Relaxed point defects in Ti2InN (P63/mmc)

Each is one defect in a periodic cell, named by the atoms that it adds and removes. Nearby atoms may have rearranged, and its site needn't be the most stable one. Unless it was free, the lattice is the bulk crystal's, which may come from another functional.

One N vacancy (In24N23Ti48), relaxed in LDA:
95
Lattice="-9.0793 -5.2419 0 9.0793 -5.2419 0 0 0 13.7408" pbc="T T T"
N -1.523 -7.846 0
N 1.523 -7.846 0
N -6.033 -5.242 0
N -3.026 -5.242 0
N 0 -5.242 0
N 3.026 -5.242 0
N 6.033 -5.242 0
N -4.54 -2.621 0
N -1.523 -2.638 0
N 1.523 -2.638 0
N 4.54 -2.621 0
Ti -3.033 -6.985 1.086
Ti 0 -7.007 1.08
Ti 3.033 -6.985 1.086
Ti -4.532 -4.365 1.086
Ti -1.514 -4.377 1.086
Ti 1.514 -4.377 1.086
Ti 4.532 -4.365 1.086
Ti -7.528 -4.347 1.08
Ti 7.528 -4.347 1.08
Ti 0 -1.791 1.08
Ti -3.011 -1.738 1.08
Ti 3.011 -1.738 1.08
In 0 -8.746 3.435
In -4.546 -6.114 3.435
In -1.512 -6.121 3.435
In 1.512 -6.121 3.435
In 4.546 -6.114 3.435
In -6.054 -3.495 3.429
In -3.022 -3.49 3.435
In 0 -3.493 3.429
In 3.022 -3.49 3.435
In 6.054 -3.495 3.429
In -1.505 -0.869 3.435
In 1.505 -0.869 3.435
Ti -3.026 -6.989 5.781
Ti 0 -6.987 5.784
Ti 3.026 -6.989 5.781
Ti -7.564 -4.367 5.78
Ti -4.539 -4.369 5.781
Ti -1.514 -4.368 5.781
Ti 1.514 -4.368 5.781
Ti 4.539 -4.369 5.781
Ti 7.564 -4.367 5.78
Ti -3.028 -1.748 5.784
Ti 0 -1.75 5.78
Ti 3.028 -1.748 5.784
N -1.514 -7.862 6.87
N 1.514 -7.862 6.87
N -6.052 -5.242 6.87
N -3.026 -5.242 6.87
N 0 -5.242 6.87
N 3.026 -5.242 6.87
N 6.052 -5.242 6.87
N -4.54 -2.621 6.87
N -1.514 -2.622 6.87
N 1.514 -2.622 6.87
N 4.54 -2.621 6.87
N 0 0 6.87
Ti 0 -8.734 7.961
Ti -4.539 -6.115 7.96
Ti -1.514 -6.116 7.96
Ti 1.514 -6.116 7.96
Ti 4.539 -6.115 7.96
Ti -6.051 -3.494 7.956
Ti -3.026 -3.495 7.96
Ti 0 -3.497 7.956
Ti 3.026 -3.495 7.96
Ti 6.051 -3.494 7.956
Ti -1.515 -0.875 7.961
Ti 1.515 -0.875 7.961
In -3.022 -6.994 10.306
In 0 -6.99 10.312
In 3.022 -6.994 10.306
In -7.574 -4.373 10.305
In -4.546 -4.37 10.306
In -1.512 -4.362 10.306
In 1.512 -4.362 10.306
In 4.546 -4.37 10.306
In 7.574 -4.373 10.305
In -3.025 -1.747 10.312
In 0 -1.738 10.305
In 3.025 -1.747 10.312
Ti 0 -8.693 12.661
Ti -4.532 -6.119 12.655
Ti -1.514 -6.107 12.655
Ti 1.514 -6.107 12.655
Ti 4.532 -6.119 12.655
Ti -6.069 -3.504 12.661
Ti -3.033 -3.499 12.655
Ti 0 -3.476 12.661
Ti 3.033 -3.499 12.655
Ti 6.069 -3.504 12.661
Ti -1.551 -0.895 12.661
Ti 1.551 -0.895 12.661
